Relaxed crystal structures

Sr16Ge15TaO48 (Fm-3m), relaxed in r2SCANh:
{"group": "Fm-3m", "cell": {"a": 15.269}, "sites": [["Sr", "32f", 0.1249, 0.1249, 0.1249], ["Sr", "32f", 0.372, 0.372, 0.372], ["Ge", "4a", 0, 0, 0], ["Ge", "8c", 0.25, 0.25, 0.25], ["Ge", "24d", 0, 0.25, 0.25], ["Ge", "24e", 0.2477, 0, 0], ["Ta", "4b", 0.5, 0.5, 0.5], ["O", "24e", 0.1249, 0, 0], ["O", "24e", 0.3719, 0, 0], ["O", "48g", 0.1252, 0.25, 0.25], ["O", "96j", 0, 0.125, 0.2501]]}

Sr16Ge15NbO48 (Fm-3m), relaxed in r2SCANh:
{"group": "Fm-3m", "cell": {"a": 15.269}, "sites": [["Sr", "32f", 0.1249, 0.1249, 0.1249], ["Sr", "32f", 0.3721, 0.3721, 0.3721], ["Ge", "4a", 0, 0, 0], ["Ge", "8c", 0.25, 0.25, 0.25], ["Ge", "24d", 0, 0.25, 0.25], ["Ge", "24e", 0.2476, 0, 0], ["Nb", "4b", 0.5, 0.5, 0.5], ["O", "24e", 0.1249, 0, 0], ["O", "24e", 0.3719, 0, 0], ["O", "48g", 0.1252, 0.25, 0.25], ["O", "96j", 0, 0.125, 0.2501]]}

KNbO3 (Pm-3m), relaxed in r2SCANh:
{"group": "Pm-3m", "cell": {"a": 3.983}, "sites": [["K", "1a", 0, 0, 0], ["Nb", "1b", 0.5, 0.5, 0.5], ["O", "3c", 0, 0.5, 0.5]]}

Sr16Ge15NbO48 (Fm-3m), relaxed in HSE06:
{"group": "Fm-3m", "cell": {"a": 15.296}, "sites": [["Sr", "32f", 0.1249, 0.1249, 0.1249], ["Sr", "32f", 0.372, 0.372, 0.372], ["Ge", "4a", 0, 0, 0], ["Ge", "8c", 0.25, 0.25, 0.25], ["Ge", "24d", 0, 0.25, 0.25], ["Ge", "24e", 0.2478, 0, 0], ["Nb", "4b", 0.5, 0.5, 0.5], ["O", "24e", 0.125, 0, 0], ["O", "24e", 0.3723, 0, 0], ["O", "48g", 0.1252, 0.25, 0.25], ["O", "96j", 0, 0.125, 0.2501]]}
